Relaxed surfaces of GeSnTe2 (P21/c)

Miller indices refer to the conventional cell with roughly a = 8.5 Å, b = 4.7 Å, c = 11.9 Å, beta = 90.3°. A slab's termination, or an adsorbate's site, needn't be the most stable one. Unless it was free, the lattice is the bulk crystal's, which may come from another functional.

A (001) slab (4 Ge, 4 Sn and 8 Te atoms), relaxed in r2SCAN+rVV10:
16
Lattice="4.7079 0 0 0 8.5623 0 0 0 23.5671" pbc="T T F"
Sn 1.911 5.333 7.23
Ge 1.83 1.046 7.428
Te 4.655 3.106 7.352
Te 4.627 7.564 7.356
Te 2.264 0.974 10.114
Te 2.305 5.424 10.099
Ge 4.171 7.498 10.054
Sn 4.259 3.185 10.256
Sn 0.449 5.378 13.311
Ge 0.537 1.064 13.513
Te 2.403 3.138 13.468
Te 2.444 7.589 13.453
Ge 2.878 7.516 16.139
Te 0.081 0.998 16.211
Te 0.052 5.456 16.216
Sn 2.797 3.229 16.337

A (212) slab (16 Ge, 16 Sn and 32 Te atoms), relaxed in r2SCAN+rVV10 with the first 24 atoms held:
64
Lattice="12.7268 0 0 -5.6551 13.5283 0 0 0 25.3927" pbc="T T F"
Sn 6.97 11.374 10.976
Ge 0.639 11.608 11.031
Te -1.631 7.821 11.162
Te 4.877 7.761 11.24
Te 3.401 11.591 11.339
Te -2.818 11.531 11.417
Ge 7.639 7.745 11.548
Sn 1.307 7.978 11.604
Ge 3.125 0.572 12.338
Te 5.905 0.365 12.499
Sn 9.428 0.767 12.468
Te 12.351 0.279 12.627
Te 10.825 4.089 12.766
Sn 1.022 3.601 12.925
Te 4.545 4.003 12.894
Ge 7.324 3.796 13.055
Sn 3.487 9.918 13.789
Ge -2.844 10.152 13.844
Te 7.612 6.365 13.975
Te 1.394 6.305 14.053
Te -0.082 10.135 14.152
Te 6.426 10.075 14.23
Ge 4.156 6.289 14.361
Sn -2.176 6.522 14.417
Te 4.766 6.768 7.179
Sn 7.708 6.649 7.447
Te -1.473 6.831 7.366
Ge 1.296 6.826 7.646
Te 6.569 13.025 8.514
Te 1.599 9.297 8.62
Te 8.108 9.251 8.578
Sn -2.449 12.533 8.581
Te 0.437 12.982 8.605
Ge -1.903 9.135 8.731
Sn 4.515 9.247 8.678
Ge 3.863 12.722 8.754
Te 9.063 1.74 9.644
Te 2.855 1.664 9.764
Sn 4.492 5.236 9.75
Ge -1.878 5.46 9.838
Ge 6.314 1.748 10.055
Sn -0.073 1.902 10.114
Te 1.534 5.448 10.06
Te 8.026 5.415 10.137
Sn 10.522 2.466 15.278
Ge 4.136 2.62 15.338
Te 3.26 12.449 15.333
Te -3.232 12.481 15.256
Te 7.594 2.704 15.629
Ge 6.672 12.436 15.555
Sn 0.302 12.66 15.643
Te 1.386 2.628 15.749
Ge 0.931 5.174 16.639
Sn 0.279 8.649 16.714
Ge 6.697 8.762 16.661
Te 4.358 4.914 16.788
Sn 7.243 5.364 16.811
Te -3.314 8.645 16.815
Te 3.195 8.599 16.773
Te -1.775 4.871 16.879
Ge 3.498 11.07 17.747
Sn -2.914 11.248 17.946
Te 6.267 11.065 18.027
Te 0.028 11.128 18.214

A (21-2) slab (16 Ge, 16 Sn and 32 Te atoms), relaxed in r2SCAN+rVV10 with the first 24 atoms held:
64
Lattice="12.7268 0 0 5.8661 13.6365 0 0 0 25.3159" pbc="T T F"
Sn 8.328 13.397 10.908
Ge 14.752 13.179 10.995
Te 13.103 3.381 11.126
Te 6.822 3.438 11.269
Te 17.531 13.195 11.256
Te 11.251 13.252 11.4
Ge 9.601 3.454 11.53
Sn 3.299 3.237 11.617
Ge 5.194 10.693 12.313
Sn 11.525 10.515 12.475
Te 7.956 10.938 12.501
Te 14.464 10.968 12.595
Te 6.407 7.163 12.721
Te 12.915 7.194 12.815
Sn 9.345 7.616 12.841
Ge 15.677 7.439 13.003
Sn 11.705 1.258 13.698
Ge 5.403 1.041 13.786
Te 9.62 4.879 13.916
Te 8.182 1.057 14.047
Te 3.339 4.936 14.059
Te 1.902 1.114 14.19
Ge 6.118 4.952 14.321
Sn 12.543 4.735 14.408
Te 13.067 4.327 7.183
Te 6.89 4.401 7.318
Sn 3.3 4.447 7.404
Ge 9.654 4.363 7.644
Te 3.603 1.84 8.535
Te 7.973 11.672 8.501
Te 14.526 11.776 8.577
Sn 11.647 12.178 8.584
Sn 6.512 1.905 8.744
Te 10.046 1.94 8.718
Ge 12.783 2.078 8.684
Ge 5.249 11.939 8.715
Sn 12.834 5.937 9.719
Te 11.123 9.5 9.658
Ge 6.473 5.721 9.791
Te 4.973 9.476 9.799
Te 3.661 5.742 10.05
Te 9.856 5.764 10.051
Sn 14.758 9.302 10.136
Ge 8.391 9.493 10.087
Ge 12.48 8.639 15.229
Sn 6.113 8.829 15.18
Te 11.014 12.367 15.265
Te 17.209 12.39 15.266
Te 15.897 8.655 15.517
Ge 14.397 12.411 15.525
Sn 8.036 12.195 15.597
Te 9.748 8.631 15.658
Ge 2.222 2.417 16.632
Te 4.959 2.555 16.598
Sn 8.492 2.59 16.572
Ge 2.894 6.193 16.601
Sn 9.224 5.954 16.732
Te 6.345 6.356 16.739
Te 11.401 2.655 16.781
Te 12.897 6.46 16.815
Ge 5.351 0.132 17.672
Sn 11.704 0.048 17.912
Te 8.115 0.094 17.998
Te 1.938 0.168 18.133

A (012) slab (12 Ge, 12 Sn and 24 Te atoms), relaxed in r2SCAN+rVV10:
48
Lattice="8.5623 0 0 0.1568 15.2643 0 0 0 23.8877" pbc="T T F"
Te 5.41 0.085 6.972
Te 0.981 0.204 7.062
Te 3.241 11.96 7.333
Te 7.731 12.048 7.321
Sn 5.415 3.083 7.489
Ge 1.065 2.945 7.644
Sn 3.206 8.093 8.532
Ge 7.612 14.491 8.614
Ge 7.573 8.022 8.68
Sn 5.515 10.63 8.67
Ge 1.183 10.768 8.73
Sn 3.365 14.528 8.765
Te 1.032 6.193 8.998
Te 5.499 6.249 9.004
Te 3.194 2.715 9.395
Te 7.576 2.665 9.466
Te 1.104 12.523 10.826
Te 5.551 12.48 10.906
Sn 5.439 0.632 11.198
Ge 7.506 4.785 11.222
Sn 3.214 5.049 11.237
Te 7.679 8.936 11.309
Te 3.286 8.975 11.359
Ge 1.079 0.843 11.476
Ge 7.64 11.517 12.412
Te 5.433 3.385 12.529
Te 1.04 3.424 12.579
Sn 5.505 7.312 12.651
Ge 1.213 7.575 12.665
Sn 3.28 11.729 12.69
Te 3.325 15.144 12.982
Te 7.772 15.101 13.062
Te 1.144 9.695 14.421
Te 5.525 9.645 14.493
Te 3.22 6.112 14.883
Te 7.687 6.167 14.89
Sn 5.511 13.096 15.123
Ge 7.536 1.592 15.158
Sn 3.204 1.73 15.217
Ge 1.146 4.338 15.208
Ge 1.264 13.134 15.274
Sn 5.513 4.268 15.355
Ge 7.655 9.415 16.244
Sn 3.304 9.278 16.399
Te 0.988 0.312 16.566
Te 5.478 0.4 16.555
Te 7.738 12.156 16.825
Te 3.309 12.275 16.916

A (010) slab (12 Ge, 12 Sn and 24 Te atoms), relaxed in r2SCAN+rVV10:
48
Lattice="8.5623 0 0 0.1568 12.0142 0 0 0 29.8504" pbc="T T F"
Sn 5.383 0.764 7.551
Ge 1.063 0.79 7.713
Te 5.556 10.177 8.903
Te 1.141 10.321 8.888
Te 3.168 1.784 9.204
Te 7.57 1.748 9.282
Sn 3.219 4.81 9.534
Ge 7.559 4.504 9.568
Ge 7.619 10.551 10.729
Sn 3.353 10.718 10.823
Te 7.715 7.845 11.208
Te 3.248 7.803 11.305
Te 5.474 4.359 11.38
Te 1.018 4.389 11.465
Sn 5.39 1.363 11.886
Ge 1.106 1.652 11.935
Ge 1.159 7.672 13.128
Sn 5.523 7.439 13.177
Te 1.107 10.374 13.643
Te 5.557 10.35 13.717
Te 3.161 1.803 13.78
Te 7.62 1.776 13.815
Ge 7.554 4.473 14.314
Sn 3.233 4.718 14.253
Ge 7.632 10.48 15.537
Sn 3.312 10.725 15.598
Te 7.698 7.783 16.036
Te 5.478 4.343 16.133
Te 3.24 7.81 16.07
Te 1.029 4.367 16.208
Sn 5.445 1.432 16.673
Ge 1.081 1.665 16.722
Ge 1.184 7.659 17.916
Sn 5.468 7.37 17.965
Te 1.096 10.396 18.385
Te 3.169 1.796 18.545
Te 5.552 10.366 18.47
Te 7.637 1.837 18.643
Sn 3.274 4.711 19.028
Ge 7.541 4.544 19.122
Ge 7.638 10.511 20.282
Sn 3.297 10.818 20.317
Te 3.247 7.791 20.646
Te 7.648 7.755 20.568
Te 5.477 4.17 20.947
Te 1.062 4.314 20.962
Ge 1.141 6.797 22.137
Sn 5.462 6.771 22.3

A (210) slab (16 Ge, 16 Sn and 32 Te atoms), relaxed in r2SCAN+rVV10 with the first 22 atoms held:
64
Lattice="12.0152 0 0 -0.1117 12.7263 0 0 0 26.0727" pbc="T T F"
Te 7.661 10.599 10.6
Te 7.701 4.091 10.697
Te 10.251 7.327 10.7
Te 4.314 2.875 12.209
Te 1.653 12.366 12.206
Te 4.243 9.093 12.306
Te 1.693 5.92 12.359
Sn 4.574 12.666 12.525
Ge 1.611 3.14 12.598
Ge 4.397 6.333 12.586
Sn 1.322 9.44 12.574
Sn 10.693 1.01 13.498
Ge 7.618 4.117 13.487
Ge 10.404 7.31 13.474
Sn 7.33 10.51 13.548
Te 10.322 4.53 13.713
Te 7.772 1.356 13.767
Te 7.701 7.575 13.864
Te 10.251 10.81 13.867
Te 1.765 3.123 15.373
Te 4.314 6.358 15.376
Te 4.243 12.577 15.473
Te 10.179 10.61 7.434
Te 7.614 0.841 7.514
Te 10.208 4.09 7.501
Te 7.65 7.441 7.484
Ge 10.322 0.626 7.626
Sn 7.305 3.753 7.723
Sn 10.519 6.989 7.724
Ge 7.52 10.153 7.801
Te 4.338 5.787 9.196
Te 1.529 9.074 9.238
Te 4.29 12.345 9.207
Te 1.6 2.631 9.303
Ge 4.247 3.071 9.447
Sn 1.502 6.17 9.427
Sn 4.385 9.457 9.363
Ge 1.63 12.638 9.45
Ge 7.502 0.644 10.302
Ge 10.469 3.839 10.252
Te 10.276 1.047 10.405
Sn 7.185 7.046 10.414
Sn 10.704 10.278 10.369
Sn 1.311 0.172 15.704
Sn 4.83 3.404 15.659
Te 1.739 9.402 15.667
Ge 1.546 6.61 15.821
Ge 4.513 9.806 15.771
Sn 10.514 4.28 16.646
Ge 7.769 7.378 16.626
Ge 10.274 10.538 16.623
Sn 7.63 0.993 16.709
Te 10.486 1.375 16.835
Te 10.416 7.819 16.77
Te 7.677 4.663 16.877
Te 7.613 10.831 16.866
Ge 4.495 0.297 18.271
Sn 1.496 3.461 18.349
Sn 4.71 6.697 18.35
Ge 1.693 9.824 18.447
Te 4.365 3.008 18.589
Te 1.808 6.36 18.572
Te 4.401 9.609 18.559
Te 1.724 12.566 18.639

A (310) slab (20 Ge, 20 Sn and 40 Te atoms), relaxed in r2SCAN+rVV10 with the first 30 atoms held:
80
Lattice="12.0152 0 0 -0.1117 16.516 0 0 0 26.9597" pbc="T T F"
Te 1.653 12.888 11.295
Te 7.701 4.478 11.401
Sn 4.574 13.244 11.551
Ge 7.618 1.012 11.694
Te 10.322 1.461 11.837
Te 4.243 9.696 12.021
Sn 1.322 10.087 12.218
Sn 10.581 14.481 12.301
Te 7.661 14.872 12.498
Te 1.693 6.591 12.682
Ge 4.397 7.04 12.825
Sn 7.33 11.324 12.968
Te 4.314 3.574 13.118
Te 10.251 11.68 13.224
Ge 1.611 3.908 13.45
Ge 10.404 8.169 13.51
Te 1.765 0.398 13.736
Te 7.701 8.504 13.842
Sn 4.685 0.754 13.992
Ge 7.618 5.038 14.135
Te 10.322 5.487 14.278
Te 4.243 13.721 14.461
Sn 10.693 1.991 14.741
Sn 1.322 14.113 14.659
Te 7.772 2.382 14.939
Te 1.693 10.617 15.123
Ge 4.397 11.066 15.266
Sn 7.33 15.35 15.409
Te 4.314 7.6 15.559
Te 10.251 15.706 15.664
Te 4.115 1.912 7.102
Sn 1.179 1.691 7.507
Te 1.643 15.26 7.903
Ge 4.322 15.804 7.986
Te 10.146 3.922 8.276
Te 4.371 12.275 8.43
Sn 7.321 3.499 8.508
Ge 1.729 12.375 8.605
Te 7.703 0.642 8.922
Te 1.48 9.12 9.019
Ge 10.398 0.619 9.121
Te 4.211 5.787 9.133
Sn 4.356 9.38 9.06
Te 10.24 14.315 9.346
Ge 4.369 3.127 9.614
Sn 1.436 6.239 9.713
Ge 7.597 13.864 9.777
Te 7.688 11.128 9.977
Te 1.697 2.533 10.246
Sn 10.536 10.68 10.365
Ge 1.644 16.3 10.686
Te 10.164 7.782 10.754
Te 4.345 16.139 10.781
Ge 10.433 4.227 10.94
Sn 7.231 7.465 11.061
Sn 4.785 4.613 15.899
Ge 1.582 7.851 16.02
Te 1.851 4.296 16.206
Te 7.558 12.455 16.179
Ge 10.26 12.294 16.274
Sn 1.48 1.398 16.595
Te 10.318 9.545 16.713
Te 4.328 0.95 16.982
Sn 10.579 5.839 17.247
Ge 4.306 14.73 17.182
Ge 7.646 8.951 17.346
Te 1.663 14.279 17.614
Te 7.804 6.291 17.826
Ge 1.617 11.459 17.839
Sn 7.659 2.698 17.899
Te 10.535 2.958 17.94
Te 4.312 11.436 18.038
Ge 10.174 16.219 18.355
Sn 4.694 8.578 18.451
Te 7.532 16.319 18.53
Te 1.869 8.156 18.684
Ge 7.582 12.79 18.974
Te 10.261 13.333 19.056
Sn 10.836 10.387 19.453
Te 7.901 10.165 19.858

A (310) slab (32 Ge, 32 Sn and 64 Te atoms), relaxed in r2SCAN+rVV10 with the first 30 atoms held:
128
Lattice="12.0152 0 0 -0.1117 16.516 0 0 0 34.2811" pbc="T T F"
Te 7.772 2.382 14.939
Te 1.693 10.617 15.123
Ge 4.397 11.066 15.266
Sn 7.33 15.35 15.409
Te 4.314 7.6 15.559
Te 10.251 15.706 15.664
Ge 1.611 7.934 15.89
Ge 10.404 12.195 15.95
Te 1.765 4.424 16.176
Te 7.701 12.53 16.282
Sn 4.685 4.78 16.432
Ge 7.618 9.064 16.575
Te 10.322 9.513 16.718
Te 4.355 1.231 16.902
Sn 1.434 1.623 17.099
Sn 10.693 6.017 17.182
Te 7.772 6.408 17.379
Te 1.693 14.643 17.563
Ge 4.397 15.092 17.706
Sn 7.442 2.86 17.849
Te 4.314 11.626 17.999
Te 10.362 3.216 18.105
Ge 1.611 11.96 18.331
Ge 10.404 16.221 18.391
Te 1.765 8.45 18.617
Te 7.813 0.04 18.723
Sn 4.685 8.806 18.872
Ge 7.618 13.09 19.016
Te 10.322 13.539 19.159
Te 4.355 5.257 19.342
Te 3.931 2.089 7.151
Sn 0.978 1.725 7.635
Te 1.574 15.32 7.678
Ge 4.2 15.951 7.896
Te 10.08 4.088 8.205
Te 4.185 12.355 8.268
Sn 7.291 3.555 8.569
Ge 1.521 12.653 8.569
Te 1.488 9.186 8.909
Te 7.656 0.704 8.982
Te 4.053 5.762 9.133
Sn 4.347 9.54 9.058
Ge 10.352 0.609 9.178
Te 10.18 14.349 9.395
Ge 4.286 3.085 9.736
Sn 1.102 6.45 9.795
Ge 7.521 13.827 9.835
Te 7.694 11.125 10.058
Te 1.611 2.646 10.347
Sn 10.589 10.55 10.308
Sn 6.189 6.987 10.721
Te 4.242 16.239 10.688
Te 10.078 7.759 10.754
Ge 10.306 4.421 10.855
Ge 1.55 16.474 11.032
Sn 4.545 13.333 11.225
Te 1.616 12.996 11.322
Te 7.578 4.482 11.475
Ge 7.523 1.1 11.749
Te 10.254 1.636 11.788
Te 4.235 9.858 12.059
Sn 1.333 10.119 12.066
Sn 10.757 14.587 12.31
Te 7.767 14.918 12.473
Te 1.693 6.651 12.679
Ge 4.294 7.214 12.846
Sn 7.314 11.377 13.022
Te 4.363 3.685 13.146
Te 10.261 11.76 13.177
Ge 1.721 3.903 13.381
Ge 10.369 8.199 13.437
Te 1.753 0.428 13.791
Te 7.677 8.538 13.824
Sn 4.642 0.874 13.922
Te 10.373 5.508 14.234
Ge 7.703 5.076 14.292
Te 4.336 13.694 14.42
Sn 1.482 14.088 14.644
Sn 10.675 2.03 14.94
Sn 1.452 5.61 19.341
Sn 10.533 10.068 19.637
Te 7.68 10.462 19.861
Te 1.754 2.132 20.047
Ge 4.424 2.563 19.989
Sn 7.485 6.765 20.359
Te 10.374 7.212 20.49
Te 4.338 15.618 20.457
Ge 1.646 15.957 20.844
Ge 10.406 3.737 20.9
Te 7.764 3.955 21.135
Te 1.755 12.396 21.104
Sn 4.701 12.779 21.259
Ge 7.833 0.426 21.435
Te 10.434 0.989 21.602
Te 4.249 9.238 21.808
Sn 1.258 9.568 21.971
Sn 10.682 14.037 22.216
Te 7.781 14.297 22.222
Te 1.873 6.003 22.493
Ge 4.604 6.539 22.532
Te 4.549 3.158 22.806
Te 10.399 11.16 22.959
Sn 7.471 10.823 23.056
Ge 10.466 7.682 23.249
Ge 1.821 3.219 23.426
Te 1.938 16.397 23.527
Sn 5.938 0.653 23.56
Te 7.773 7.917 23.593
Te 10.516 4.994 23.934
Sn 1.427 13.605 23.973
Te 4.321 13.031 24.223
Ge 4.494 10.329 24.446
Sn 11.025 1.19 24.486
Ge 7.841 4.555 24.545
Te 1.836 9.807 24.886
Te 8.074 1.878 25.148
Ge 1.775 7.031 25.103
Sn 7.668 14.615 25.223
Te 4.471 6.936 25.299
Te 10.527 14.97 25.372
Sn 4.836 4.085 25.712
Ge 10.494 11.503 25.712
Te 7.83 11.8 26.013
Te 2.047 3.551 26.076
Ge 7.815 8.204 26.385
Sn 11.149 5.914 26.646
Te 10.441 8.836 26.604
Te 8.196 5.551 27.13

A (31-1) slab (20 Ge, 20 Sn and 40 Te atoms), relaxed in r2SCAN+rVV10 with the first 28 atoms held:
80
Lattice="12.9047 0 0 5.0486 15.7259 0 0 0 26.0282" pbc="T T F"
Sn 14.839 10.37 10.939
Ge 12.812 14.242 10.951
Sn 8.718 11.078 11.399
Ge 6.737 15.049 11.474
Te 5.839 11.649 11.729
Te 12.279 11.623 11.712
Te 7.392 7.78 11.93
Te 13.832 7.753 11.913
Ge 12.934 4.354 12.167
Sn 10.953 8.325 12.243
Ge 6.859 5.16 12.691
Sn 4.832 9.033 12.703
Te 12.165 1.784 12.94
Te 5.756 1.875 12.999
Te 10.584 5.479 13.029
Te 4.174 5.57 13.088
Ge 9.481 2.193 13.337
Sn 16.557 14.046 13.325
Sn 10.435 14.755 13.785
Ge 3.406 3 13.861
Te 7.557 15.326 14.115
Te 13.997 15.3 14.098
Te 15.549 11.43 14.299
Te 9.109 11.456 14.316
Ge 14.652 8.031 14.554
Sn 12.671 12.001 14.629
Ge 8.576 8.837 15.077
Sn 6.549 12.71 15.089
Te 10.249 0.72 7.04
Te 3.87 0.74 7.207
Ge 14.672 13.237 7.761
Sn 7.561 1.158 7.958
Ge 8.504 13.829 8.006
Te 13.931 10.491 8.126
Sn 1.138 1.317 8.246
Te 12.114 14.027 8.255
Te 5.801 14.064 8.29
Te 7.655 10.431 8.362
Sn 13.399 6.842 9.044
Sn 6.943 7.659 9.005
Te 5.612 4.2 9.148
Ge 11.426 10.833 9.062
Ge 5.27 11.389 9.052
Te 10.762 8.162 9.258
Ge 11.205 0.74 9.534
Te 12.16 4.236 9.472
Ge 4.996 1.592 9.607
Te 4.14 8.214 9.596
Sn 3.33 5.464 10.236
Sn 9.41 4.914 10.341
Te 15.48 13.859 10.368
Te 8.957 1.941 10.627
Te 9.141 13.973 10.736
Te 2.468 1.895 10.79
Te 13.872 5.459 15.238
Te 12.247 9.106 15.292
Te 7.383 5.412 15.401
Sn 6.93 2.439 15.687
Te 5.908 9.221 15.66
Sn 13.01 1.89 15.792
Ge 11.343 5.761 16.422
Te 17.248 14.865 16.432
Ge 5.135 6.614 16.495
Te 4.18 3.117 16.557
Te 10.626 14.918 16.77
Te 10.727 3.154 16.88
Sn 2.941 0.512 16.984
Ge 16.118 11.691 16.976
Ge 9.963 12.246 16.966
Sn 14.445 15.421 17.023
Te 15.587 9.016 17.738
Te 13.733 12.649 17.666
Sn 2.297 6.036 17.782
Te 9.274 9.052 17.773
Te 7.458 12.589 17.902
Ge 12.885 9.251 18.022
Sn 8.778 6.195 18.07
Ge 6.716 9.843 18.267
Te 12.47 6.614 18.821
Te 6.091 6.633 18.988

A (310) slab (20 Ge, 20 Sn and 40 Te atoms), relaxed in r2SCAN+rVV10 with the first 30 atoms held:
80
Lattice="12.0152 0 0 -0.1117 16.516 0 0 0 27.2059" pbc="T T F"
Te 7.661 6.821 11.401
Te 1.582 15.055 11.585
Ge 4.285 15.504 11.728
Sn 7.33 3.272 11.871
Te 4.202 12.038 12.021
Te 10.251 3.628 12.127
Ge 10.404 0.118 12.413
Ge 1.499 12.373 12.353
Te 1.653 8.862 12.639
Te 7.701 0.452 12.744
Sn 4.574 9.218 12.894
Ge 7.507 13.502 13.037
Te 10.21 13.951 13.18
Te 4.243 5.67 13.364
Sn 1.322 6.061 13.562
Sn 10.581 10.455 13.644
Te 7.661 10.846 13.842
Te 1.693 2.565 14.025
Ge 4.397 3.014 14.168
Sn 7.33 7.298 14.311
Te 4.202 16.064 14.461
Te 10.251 7.654 14.567
Ge 1.499 16.398 14.793
Ge 10.404 4.144 14.853
Te 1.653 12.888 15.079
Te 7.701 4.478 15.185
Sn 4.574 13.244 15.335
Ge 7.618 1.012 15.478
Te 10.322 1.461 15.621
Te 4.243 9.696 15.805
Te 4.273 4.175 7.179
Ge 1.632 3.907 7.572
Te 1.663 1.089 7.819
Sn 4.585 1.327 8.059
Te 10.213 6.049 8.309
Te 4.319 14.369 8.565
Ge 7.59 5.797 8.673
Sn 1.488 14.512 8.695
Te 7.665 3.058 8.911
Sn 10.552 3 9.168
Te 1.436 11.286 9.256
Ge 4.115 11.69 9.267
Te 4.312 8.305 9.54
Te 10.201 16.382 9.653
Sn 7.346 15.987 9.834
Sn 4.531 5.423 9.918
Ge 1.66 8.582 9.858
Te 1.631 4.839 10.206
Te 7.565 13.088 10.268
Ge 10.265 12.943 10.509
Te 10.151 10.14 10.71
Sn 1.42 1.932 10.752
Te 4.33 1.684 11.001
Sn 10.613 6.51 11.175
Ge 7.492 9.758 11.209
Ge 4.411 6.758 15.997
Sn 1.29 10.006 16.031
Te 7.574 14.832 16.205
Te 1.753 6.376 16.496
Sn 10.483 14.584 16.454
Ge 1.638 3.573 16.697
Te 4.339 3.428 16.938
Te 10.272 11.677 17
Ge 10.243 7.934 17.348
Sn 7.373 11.093 17.288
Sn 4.558 0.529 17.372
Te 1.702 0.134 17.553
Te 7.591 8.211 17.666
Ge 7.789 4.826 17.938
Te 10.467 5.23 17.95
Sn 1.352 13.516 18.038
Te 4.239 13.458 18.295
Sn 10.415 2.004 18.51
Ge 4.314 10.719 18.533
Te 7.585 2.147 18.641
Te 1.69 10.467 18.897
Sn 7.318 15.189 19.147
Te 10.241 15.427 19.387
Ge 10.272 12.609 19.634
Te 7.63 12.341 20.027

A (310) slab (32 Ge, 32 Sn and 64 Te atoms), relaxed in r2SCAN+rVV10 with the first 30 atoms held:
128
Lattice="12.0152 0 0 -0.1117 16.516 0 0 0 34.5273" pbc="T T F"
Te 1.653 12.888 15.079
Te 7.701 4.478 15.185
Sn 4.574 13.244 15.335
Ge 7.618 1.012 15.478
Te 10.322 1.461 15.621
Te 4.243 9.696 15.805
Sn 1.322 10.087 16.002
Sn 10.581 14.481 16.085
Te 7.661 14.872 16.282
Te 1.693 6.591 16.466
Ge 4.397 7.04 16.609
Sn 7.33 11.324 16.752
Te 4.314 3.574 16.902
Te 10.251 11.68 17.008
Ge 1.611 3.908 17.234
Ge 10.404 8.169 17.294
Te 1.765 0.398 17.52
Te 7.701 8.504 17.625
Sn 4.685 0.754 17.775
Ge 7.618 5.038 17.918
Te 10.322 5.487 18.061
Te 4.243 13.721 18.245
Sn 1.322 14.113 18.442
Sn 10.693 1.991 18.525
Te 7.772 2.382 18.723
Te 1.693 10.617 18.906
Ge 4.397 11.066 19.049
Sn 7.33 15.35 19.192
Te 4.314 7.6 19.342
Te 10.251 15.706 19.448
Te 4.164 4.402 7.181
Ge 1.549 4.014 7.622
Te 1.637 1.2 7.762
Sn 4.531 1.565 7.93
Te 10.157 6.272 8.3
Te 4.187 14.512 8.579
Sn 1.303 14.825 8.716
Ge 7.533 6.012 8.787
Te 7.639 3.266 8.993
Sn 10.541 3.214 9.145
Te 1.524 11.394 9.243
Ge 4.196 11.822 9.311
Te 10.28 0.072 9.56
Te 4.215 8.356 9.57
Sn 7.327 16.147 9.78
Ge 1.556 8.72 9.898
Sn 4.538 5.484 10.056
Te 7.58 13.244 10.246
Te 1.636 4.913 10.253
Ge 10.278 13.006 10.382
Te 10.191 10.279 10.719
Te 4.351 1.75 10.885
Sn 1.446 2.05 11.022
Sn 10.759 6.674 11.123
Ge 7.529 9.865 11.09
Ge 4.284 15.484 11.311
Te 7.796 7.108 11.475
Te 1.581 15.15 11.635
Sn 7.277 3.458 11.943
Te 10.245 3.842 12.101
Te 4.327 12.147 12.082
Ge 1.626 12.364 12.185
Ge 10.484 0.311 12.291
Sn 4.516 9.177 12.627
Te 7.755 0.579 12.661
Te 1.611 8.986 12.701
Ge 7.506 13.61 13.015
Te 10.241 14.06 13.041
Te 4.314 5.762 13.334
Sn 1.454 6.093 13.499
Sn 10.657 10.521 13.742
Te 7.701 10.905 13.728
Te 1.703 2.585 14.023
Ge 4.36 3.095 14.109
Sn 7.319 7.325 14.504
Te 4.347 16.092 14.548
Te 10.251 7.705 14.552
Ge 1.677 16.405 14.732
Ge 10.394 4.172 15.024
Ge 1.621 7.905 19.503
Ge 10.227 12.189 19.795
Te 1.764 4.373 19.975
Sn 4.696 4.753 20.024
Te 7.557 12.502 19.979
Ge 7.655 8.983 20.419
Te 10.312 9.493 20.504
Te 4.315 1.173 20.799
Sn 1.358 1.557 20.785
Sn 10.561 5.985 21.028
Te 7.701 6.315 21.193
Te 1.663 14.534 21.486
Ge 4.398 14.983 21.512
Te 10.405 3.092 21.826
Sn 7.499 2.901 21.901
Te 4.261 11.499 21.866
Ge 1.532 11.767 22.236
Ge 10.277 16.23 22.342
Te 1.771 8.236 22.426
Te 7.576 16.446 22.445
Sn 4.738 8.62 22.584
Te 10.323 13.443 22.892
Te 4.219 4.97 23.052
Ge 7.619 13.11 23.216
Ge 4.486 2.213 23.437
Sn 1.256 5.404 23.405
Sn 10.569 10.028 23.505
Te 7.664 10.328 23.643
Te 1.824 1.799 23.808
Ge 1.626 15.588 24.145
Te 10.379 7.164 24.275
Te 4.324 15.35 24.282
Sn 7.477 6.594 24.471
Ge 10.459 3.358 24.629
Sn 4.576 12.446 24.747
Te 7.8 3.722 24.958
Te 1.736 12.006 24.967
Ge 7.82 0.256 25.217
Te 10.491 0.684 25.285
Sn 1.474 8.864 25.382
Te 4.377 8.812 25.535
Ge 4.483 6.066 25.74
Sn 10.6 13.769 25.812
Te 7.716 14.081 25.949
Te 1.858 5.806 26.227
Sn 7.485 10.513 26.598
Te 10.378 10.877 26.765
Ge 10.466 8.064 26.905
Te 7.851 7.676 27.346

A (111) slab (12 Ge, 12 Sn and 24 Te atoms), relaxed in r2SCAN+rVV10:
48
Lattice="9.7713 0 0 2.4057 12.6784 0 0 0 27.1497" pbc="T T F"
Ge 5.034 3.697 7.521
Sn 7.96 7.314 7.746
Te 5.183 6.411 7.897
Te 2.359 3.496 8.115
Sn 8.734 2.46 9.197
Ge 1.959 6.014 9.158
Te 10.51 12.063 9.564
Te 9.076 5.629 9.809
Te 7.239 9.411 9.786
Te 5.945 2.94 10.044
Ge 2.826 2.678 10.836
Sn 5.773 5.784 10.786
Ge 4.691 8.894 10.791
Sn 7.917 12.262 10.791
Te 4.35 11.57 11.25
Te 2.958 5.304 11.642
Te 11.269 8.818 11.632
Te 9.985 2.297 11.827
Ge 11.46 11.532 12.063
Sn 8.476 8.095 12.194
Ge 9.728 4.755 13.065
Sn 6.791 1.524 13.153
Te 8.273 10.855 13.432
Te 5.163 8.259 13.485
Te 3.904 1.823 13.718
Te 7.014 4.419 13.664
Sn 5.386 11.154 13.997
Ge 2.449 7.924 14.085
Sn 3.701 4.583 14.955
Ge 0.717 1.146 15.086
Te 2.192 10.381 15.322
Te 0.908 3.86 15.518
Te 9.219 7.375 15.508
Te 7.827 1.109 15.9
Ge 9.351 10 16.314
Sn 4.26 0.416 16.358
Ge 7.486 3.785 16.359
Sn 6.404 6.894 16.364
Te 6.232 9.738 17.106
Te 3.101 7.049 17.34
Te 4.938 3.268 17.364
Te 1.667 0.615 17.586
Ge 10.218 6.665 17.991
Sn 3.443 10.218 17.953
Te 9.818 9.182 19.035
Te 6.994 6.268 19.252
Sn 4.217 5.365 19.404
Ge 7.143 8.981 19.628
